Relaxed structures: Fm-3m NaF(100) on Pnma SrZnO2(100)

7 cells of NaF(100) on 2 of SrZnO2(100), with [011] along [010]; the film is strained by +3.7% and +0.6% in the plane and −0.5% along its normal. The learned potential PET-MAD placed the film on the substrate, for up to three pairs of terminations. DFT then relaxed up to 6 Å on each side of the interface, with the rest of the substrate held and the rest of the film rigid, and the same atoms of each slab alone.

The interface (56 F, 56 Na, 56 O, 28 Sr and 28 Zn atoms), relaxed in r2SCAN+rVV10:
224
Lattice="3.3329 0 0 0 22.636 0 0 0 51.84" pbc="T T F"
O 0.835 5.927 6.771
O 0.835 17.245 6.771
Zn 2.503 6.968 6.863
Zn 2.503 18.286 6.863
Sr 2.502 4.058 7.432
Sr 2.502 15.376 7.432
O 2.496 8.292 8.136
O 2.496 19.61 8.136
O 0.835 2.784 8.537
O 0.835 14.102 8.537
Zn 2.501 9.787 9.327
Zn 2.501 21.105 9.327
Sr 0.833 7.146 9.566
Sr 0.833 18.464 9.566
O 2.5 5.163 9.706
O 2.5 16.481 9.706
O 0.834 10.802 9.757
O 0.834 22.12 9.757
Sr 2.5 1.43 10.015
Zn 0.834 4.127 10.037
Sr 2.5 12.748 10.015
Zn 0.834 15.445 10.037
O 2.498 8.424 10.95
O 2.498 19.742 10.95
O 0.832 2.89 11.493
O 0.832 14.207 11.493
Sr 0.833 9.835 12.275
Sr 0.833 21.153 12.275
Zn 2.5 7.133 12.387
Zn 2.5 18.451 12.387
O 2.5 0.456 12.593
O 2.5 11.774 12.593
O 0.833 6.115 12.707
O 0.833 17.433 12.707
Zn 0.833 1.474 12.913
Zn 0.833 12.792 12.913
Sr 2.5 4.171 12.986
Sr 2.5 15.489 12.986
O 2.5 8.575 13.808
O 2.5 19.893 13.808
O 0.833 2.743 14.388
O 0.833 14.061 14.388
Sr 0.833 7.147 15.21
Sr 0.833 18.465 15.21
Zn 2.5 9.844 15.283
Zn 2.5 21.162 15.283
O 2.5 5.202 15.489
O 2.5 16.52 15.489
O 0.833 10.861 15.603
O 0.833 22.179 15.603
Zn 0.833 4.185 15.809
Zn 0.833 15.503 15.809
Sr 2.5 1.488 15.881
Sr 2.5 12.806 15.881
O 2.5 8.402 16.704
O 2.5 19.72 16.704
O 0.833 2.916 17.283
O 0.833 14.234 17.283
Sr 0.833 9.83 18.106
Sr 0.833 21.148 18.106
Zn 2.5 7.133 18.178
Zn 2.5 18.451 18.178
O 2.5 0.456 18.384
O 2.5 11.774 18.384
O 0.833 6.115 18.498
O 0.833 17.433 18.498
Zn 0.833 1.474 18.704
Zn 0.833 12.792 18.704
Sr 2.5 4.171 18.777
Sr 2.5 15.489 18.777
O 2.5 8.575 19.599
O 2.5 19.893 19.599
O 0.833 2.743 20.179
O 0.833 14.061 20.179
Sr 0.833 7.147 21.001
Sr 0.833 18.465 21.001
Zn 2.5 9.844 21.074
Zn 2.5 21.162 21.074
O 2.5 5.202 21.28
O 2.5 16.52 21.28
O 0.833 10.861 21.394
O 0.833 22.179 21.394
Zn 0.833 4.181 21.586
Zn 0.833 15.484 21.571
Sr 2.5 1.47 21.662
Sr 2.5 12.793 21.726
O 2.499 8.424 22.504
O 2.5 19.749 22.457
O 0.833 2.909 23.075
O 0.833 14.212 23.054
Zn 2.499 7.121 23.91
Zn 2.499 18.518 23.92
Sr 0.833 21.181 23.87
Sr 0.833 9.857 23.996
O 2.5 0.48 24.132
O 0.833 6.041 24.192
O 0.833 17.507 24.199
O 2.5 11.83 24.301
Sr 2.499 15.539 24.407
Zn 0.833 1.458 24.515
Sr 2.5 4.118 24.479
Zn 0.833 12.879 24.693
O 2.499 8.436 25.433
O 2.499 19.965 25.358
O 0.833 14.391 25.897
O 0.833 2.567 26.078
Sr 0.833 7.105 26.51
Sr 0.833 18.729 26.487
O 2.499 5.176 26.905
O 2.499 16.877 27.001
Zn 0.833 4.114 27.135
Zn 0.833 15.809 27.083
Na 2.5 1.376 27.455
F 0.832 22.584 28.58
F 0.833 19.294 28.925
Na 2.499 21.109 28.912
Na 2.499 11.342 29.019
F 0.833 3.655 29.059
F 0.833 6.812 29.085
F 0.833 9.767 29.133
Na 2.499 14.314 29.142
Na 2.499 5.151 29.239
F 0.833 12.847 29.207
F 0.833 15.912 29.214
Na 2.499 17.562 29.194
Na 2.499 8.333 29.308
Na 0.833 0.166 31.105
F 2.499 21.058 31.171
Na 0.833 3.227 31.284
Na 0.833 19.459 31.303
F 2.499 1.672 31.371
F 2.499 4.988 31.411
Na 0.833 9.79 31.44
F 2.499 11.329 31.404
Na 0.833 12.919 31.426
F 2.499 14.538 31.43
F 2.499 17.783 31.369
Na 0.833 6.551 31.471
F 2.499 8.158 31.465
Na 0.833 16.116 31.455
F 0.833 0.024 33.591
Na 2.499 1.645 33.609
F 0.833 3.28 33.633
F 0.833 19.451 33.591
Na 2.499 21.104 33.568
Na 2.499 4.863 33.659
F 0.833 6.523 33.688
Na 2.499 8.126 33.702
F 0.833 9.75 33.681
Na 2.499 11.353 33.678
F 0.833 12.964 33.677
Na 2.499 14.574 33.684
F 0.833 16.205 33.674
Na 2.499 17.844 33.651
Na 0.833 0.04 35.927
F 2.499 1.657 35.927
Na 0.833 3.274 35.927
F 2.499 4.891 35.927
Na 0.833 6.508 35.927
F 2.499 8.125 35.927
Na 0.833 9.742 35.927
F 2.499 11.358 35.927
Na 0.833 12.975 35.927
F 2.499 14.592 35.927
Na 0.833 16.209 35.927
F 2.499 17.826 35.927
Na 0.833 19.443 35.927
F 2.499 21.059 35.927
F 0.833 0.04 38.188
Na 2.499 1.657 38.188
F 0.833 3.274 38.188
Na 2.499 4.891 38.188
F 0.833 6.508 38.188
Na 2.499 8.125 38.188
F 0.833 9.742 38.188
Na 2.499 11.358 38.188
F 0.833 12.975 38.188
Na 2.499 14.592 38.188
F 0.833 16.209 38.188
Na 2.499 17.826 38.188
F 0.833 19.443 38.188
Na 2.499 21.059 38.188
Na 0.833 0.04 40.448
F 2.499 1.657 40.448
Na 0.833 3.274 40.448
F 2.499 4.891 40.448
Na 0.833 6.508 40.448
F 2.499 8.125 40.448
Na 0.833 9.742 40.448
F 2.499 11.358 40.448
Na 0.833 12.975 40.448
F 2.499 14.592 40.448
Na 0.833 16.209 40.448
F 2.499 17.826 40.448
Na 0.833 19.443 40.448
F 2.499 21.059 40.448
F 0.839 0.044 42.722
Na 2.505 1.661 42.726
F 0.839 3.278 42.722
Na 2.505 4.894 42.726
F 0.839 6.511 42.722
Na 2.505 8.128 42.726
F 0.839 9.745 42.722
Na 2.505 11.362 42.726
F 0.839 12.979 42.722
Na 2.505 14.595 42.726
F 0.839 16.212 42.722
Na 2.505 17.829 42.726
F 0.839 19.446 42.722
Na 2.505 21.063 42.726
Na 0.833 0.038 44.986
F 2.502 1.656 45.017
Na 0.833 3.272 44.986
F 2.502 4.889 45.017
Na 0.833 6.505 44.986
F 2.502 8.123 45.017
Na 0.833 9.739 44.986
F 2.502 11.357 45.017
Na 0.833 12.973 44.986
F 2.502 14.59 45.017
Na 0.833 16.206 44.986
F 2.502 17.824 45.017
Na 0.833 19.44 44.986
F 2.502 21.058 45.017

The strained slab of Fm-3m NaF(100) alone (56 F and 56 Na atoms), relaxed in r2SCAN+rVV10:
112
Lattice="3.3329 0 0 0 22.636 0 0 0 30.24" pbc="T T F"
Na 2.5 1.566 7.187
F 0.835 3.181 7.153
Na 2.5 4.799 7.184
F 0.834 6.416 7.153
Na 2.5 8.036 7.189
F 0.834 9.649 7.155
Na 2.499 11.268 7.189
F 0.835 12.883 7.156
Na 2.501 14.495 7.187
F 0.835 16.114 7.153
Na 2.5 17.73 7.183
F 0.835 19.347 7.151
Na 2.5 20.961 7.185
F 0.835 22.582 7.157
Na 0.832 3.177 9.446
Na 0.832 6.408 9.448
Na 0.833 9.648 9.447
Na 0.832 12.884 9.449
Na 0.833 16.119 9.446
Na 0.833 19.349 9.447
Na 0.832 22.582 9.446
F 2.5 1.565 9.451
F 2.5 4.796 9.451
F 2.5 8.031 9.451
F 2.5 11.267 9.453
F 2.5 14.502 9.452
F 2.501 17.736 9.45
F 2.5 20.964 9.451
Na 2.499 1.563 11.725
F 0.835 3.181 11.724
Na 2.501 4.796 11.725
F 0.835 6.415 11.724
Na 2.498 8.031 11.725
F 0.834 9.65 11.724
Na 2.499 11.266 11.725
F 0.834 12.885 11.724
Na 2.498 14.5 11.726
F 0.835 16.119 11.724
Na 2.5 17.734 11.725
F 0.835 19.352 11.725
Na 2.5 20.967 11.725
F 0.835 22.584 11.723
F 2.501 1.565 13.998
Na 0.834 3.182 13.998
F 2.501 4.799 13.998
Na 0.834 6.416 13.998
F 2.501 8.033 13.998
Na 0.834 9.65 13.998
F 2.501 11.267 13.998
Na 0.834 12.883 13.998
F 2.501 14.5 13.998
Na 0.834 16.117 13.998
F 2.501 17.734 13.998
Na 0.834 19.351 13.998
F 2.501 20.968 13.998
Na 0.834 22.585 13.998
Na 2.501 1.565 16.259
F 0.834 3.182 16.259
Na 2.501 4.799 16.259
F 0.834 6.416 16.259
Na 2.501 8.033 16.259
F 0.834 9.65 16.259
Na 2.501 11.267 16.259
F 0.834 12.883 16.259
Na 2.501 14.5 16.259
F 0.834 16.117 16.259
Na 2.501 17.734 16.259
F 0.834 19.351 16.259
Na 2.501 20.968 16.259
F 0.834 22.585 16.259
F 2.501 1.565 18.52
Na 0.834 3.182 18.52
F 2.501 4.799 18.52
Na 0.834 6.416 18.52
F 2.501 8.033 18.52
Na 0.834 9.65 18.52
F 2.501 11.267 18.52
Na 0.834 12.883 18.52
F 2.501 14.5 18.52
Na 0.834 16.117 18.52
F 2.501 17.734 18.52
Na 0.834 19.351 18.52
F 2.501 20.968 18.52
Na 0.834 22.585 18.52
Na 2.507 1.569 20.797
F 0.841 3.186 20.793
Na 2.507 4.802 20.797
F 0.841 6.42 20.793
Na 2.507 8.036 20.797
F 0.841 9.653 20.793
Na 2.507 11.27 20.797
F 0.841 12.887 20.793
Na 2.507 14.504 20.797
F 0.841 16.121 20.793
Na 2.507 17.737 20.797
F 0.841 19.354 20.793
Na 2.507 20.971 20.797
F 0.841 22.588 20.793
F 2.503 1.564 23.089
Na 0.835 3.18 23.057
F 2.503 4.797 23.089
Na 0.835 6.414 23.057
F 2.503 8.031 23.089
Na 0.835 9.647 23.057
F 2.503 11.265 23.089
Na 0.835 12.881 23.057
F 2.503 14.499 23.089
Na 0.835 16.115 23.057
F 2.503 17.732 23.089
Na 0.835 19.349 23.057
F 2.503 20.966 23.089
Na 0.835 22.582 23.057

The interface (56 F, 56 Na, 56 O, 28 Sr and 28 Zn atoms), relaxed in r2SCAN+rVV10:
224
Lattice="3.3329 0 0 0 22.636 0 0 0 51.84" pbc="T T F"
O 2.501 0.58 6.784
O 2.501 11.898 6.784
Sr 0.835 10.023 7.006
Sr 0.835 21.341 7.006
Zn 0.835 1.593 7.168
Zn 0.835 12.911 7.168
O 2.5 8.606 7.963
O 2.5 19.924 7.963
O 0.831 2.663 8.641
O 0.831 13.981 8.641
Sr 0.831 7.117 9.387
Sr 0.831 18.435 9.387
Zn 2.5 9.799 9.537
Zn 2.5 21.117 9.537
O 0.833 10.814 9.613
O 0.833 22.132 9.613
Zn 0.834 4.197 9.827
O 2.499 5.306 9.793
Zn 0.834 15.514 9.827
O 2.499 16.623 9.793
Sr 2.499 1.556 10.045
Sr 2.499 12.874 10.045
O 2.496 8.426 10.902
O 2.496 19.744 10.902
O 0.832 2.927 11.445
O 0.832 14.245 11.445
Zn 2.5 7.133 12.328
Sr 0.832 9.834 12.307
Zn 2.5 18.451 12.328
Sr 0.832 21.152 12.307
O 2.5 0.456 12.534
O 2.5 11.774 12.534
O 0.833 6.115 12.648
O 0.833 17.433 12.648
Zn 0.833 1.474 12.854
Sr 2.5 4.171 12.927
Zn 0.833 12.792 12.854
Sr 2.5 15.489 12.927
O 2.5 8.575 13.749
O 2.5 19.893 13.749
O 0.833 2.743 14.329
O 0.833 14.061 14.329
Sr 0.833 7.147 15.151
Zn 2.5 9.844 15.224
Sr 0.833 18.465 15.151
Zn 2.5 21.162 15.224
O 2.5 5.202 15.43
O 2.5 16.52 15.43
O 0.833 10.861 15.544
O 0.833 22.179 15.544
Sr 2.5 1.488 15.822
Zn 0.833 4.185 15.75
Sr 2.5 12.806 15.822
Zn 0.833 15.503 15.75
O 2.5 8.402 16.645
O 2.5 19.72 16.645
O 0.833 2.916 17.224
O 0.833 14.234 17.224
Sr 0.833 9.83 18.047
Sr 0.833 21.148 18.047
Zn 2.5 7.133 18.119
Zn 2.5 18.451 18.119
O 2.5 0.456 18.325
O 2.5 11.774 18.325
O 0.833 6.115 18.439
O 0.833 17.433 18.439
Zn 0.833 1.474 18.646
Zn 0.833 12.792 18.646
Sr 2.5 4.171 18.718
Sr 2.5 15.489 18.718
O 2.5 8.575 19.54
O 2.5 19.893 19.54
O 0.833 2.743 20.12
O 0.833 14.061 20.12
Sr 0.833 7.147 20.942
Sr 0.833 18.465 20.942
Zn 2.5 9.844 21.015
Zn 2.5 21.162 21.015
O 2.5 5.202 21.221
O 2.5 16.52 21.221
O 0.833 10.861 21.335
O 0.833 22.179 21.335
Sr 2.5 1.488 21.522
Zn 0.833 4.234 21.508
Sr 2.5 12.798 21.542
Zn 0.833 15.536 21.529
O 2.499 8.4 22.415
O 2.499 19.708 22.464
O 0.833 2.908 22.915
O 0.833 14.236 22.971
Sr 0.832 9.746 23.844
Sr 0.832 21.098 23.838
O 0.833 6.006 23.968
Zn 2.5 7.092 23.954
Zn 2.499 18.448 24.101
O 2.499 0.527 24.203
O 2.499 11.794 24.22
O 0.833 17.338 24.164
Zn 0.833 1.551 24.264
Zn 0.833 12.83 24.294
Sr 2.499 4.213 24.369
Sr 2.499 15.492 24.482
O 2.498 8.548 25.212
O 2.498 19.993 25.301
O 0.832 2.822 25.828
O 0.832 13.975 25.911
Sr 2.499 1.397 26.73
Zn 2.498 9.516 26.746
Zn 2.499 21.112 26.743
Sr 2.499 12.489 26.793
O 0.832 10.568 27.015
O 0.832 22.157 27.017
Na 0.831 6.776 28.901
F 2.497 8.454 28.973
Na 0.832 16.295 29.004
F 2.498 1.818 29.128
Na 0.832 3.578 29.073
F 2.498 5.136 29.089
F 2.498 17.838 29.147
Na 0.832 19.386 29.072
Na 0.831 10.089 29.201
F 2.498 14.689 29.174
F 2.498 20.953 29.202
Na 0.831 22.528 29.245
F 2.498 11.782 29.31
Na 0.831 13.273 29.459
F 0.831 6.728 31.329
F 0.831 0.148 31.439
Na 2.497 1.816 31.403
F 0.831 3.452 31.373
Na 2.497 5.104 31.353
Na 2.496 8.306 31.354
F 0.83 9.94 31.443
F 0.831 16.323 31.422
Na 2.497 17.929 31.397
F 0.832 19.531 31.439
Na 2.496 11.545 31.545
Na 2.497 14.792 31.503
Na 2.498 21.106 31.466
F 0.83 13.163 31.594
Na 0.831 0.186 33.709
F 2.497 1.817 33.692
Na 0.83 3.442 33.677
F 2.497 5.064 33.671
Na 0.83 6.673 33.669
F 2.497 8.28 33.682
Na 0.829 9.884 33.722
Na 0.83 16.371 33.717
F 2.497 17.966 33.71
Na 0.831 19.57 33.713
F 2.498 21.198 33.721
F 2.496 11.505 33.76
Na 0.828 13.143 33.783
F 2.497 14.76 33.752
F 0.831 0.194 35.99
Na 2.497 1.811 35.99
F 0.831 3.428 35.99
Na 2.497 5.045 35.99
F 0.831 6.662 35.99
Na 2.497 8.279 35.99
F 0.831 9.895 35.99
Na 2.497 11.512 35.99
F 0.831 13.129 35.99
Na 2.497 14.746 35.99
F 0.831 16.363 35.99
Na 2.497 17.98 35.99
F 0.831 19.597 35.99
Na 2.497 21.213 35.99
Na 0.831 0.194 38.251
F 2.497 1.811 38.251
Na 0.831 3.428 38.251
F 2.497 5.045 38.251
Na 0.831 6.662 38.251
F 2.497 8.279 38.251
Na 0.831 9.895 38.251
F 2.497 11.512 38.251
Na 0.831 13.129 38.251
F 2.497 14.746 38.251
Na 0.831 16.363 38.251
F 2.497 17.98 38.251
Na 0.831 19.597 38.251
F 2.497 21.213 38.251
F 0.831 0.194 40.512
Na 2.497 1.811 40.512
F 0.831 3.428 40.512
Na 2.497 5.045 40.512
F 0.831 6.662 40.512
Na 2.497 8.279 40.512
F 0.831 9.895 40.512
Na 2.497 11.512 40.512
F 0.831 13.129 40.512
Na 2.497 14.746 40.512
F 0.831 16.363 40.512
Na 2.497 17.98 40.512
F 0.831 19.597 40.512
Na 2.497 21.213 40.512
Na 0.837 0.198 42.789
F 2.504 1.815 42.785
Na 0.837 3.431 42.789
F 2.504 5.048 42.785
Na 0.837 6.665 42.789
F 2.504 8.282 42.785
Na 0.837 9.899 42.789
F 2.504 11.516 42.785
Na 0.837 13.133 42.789
F 2.504 14.75 42.785
Na 0.837 16.366 42.789
F 2.504 17.983 42.785
Na 0.837 19.6 42.789
F 2.504 21.217 42.785
Na 2.498 1.809 45.049
Na 2.498 5.043 45.049
Na 2.498 8.276 45.049
Na 2.498 11.51 45.049
Na 2.498 14.744 45.049
Na 2.498 17.977 45.049
Na 2.498 21.211 45.049
F 0.833 0.193 45.081
F 0.833 3.426 45.081
F 0.833 6.66 45.081
F 0.833 9.894 45.081
F 0.833 13.128 45.081
F 0.833 16.361 45.081
F 0.833 19.595 45.081
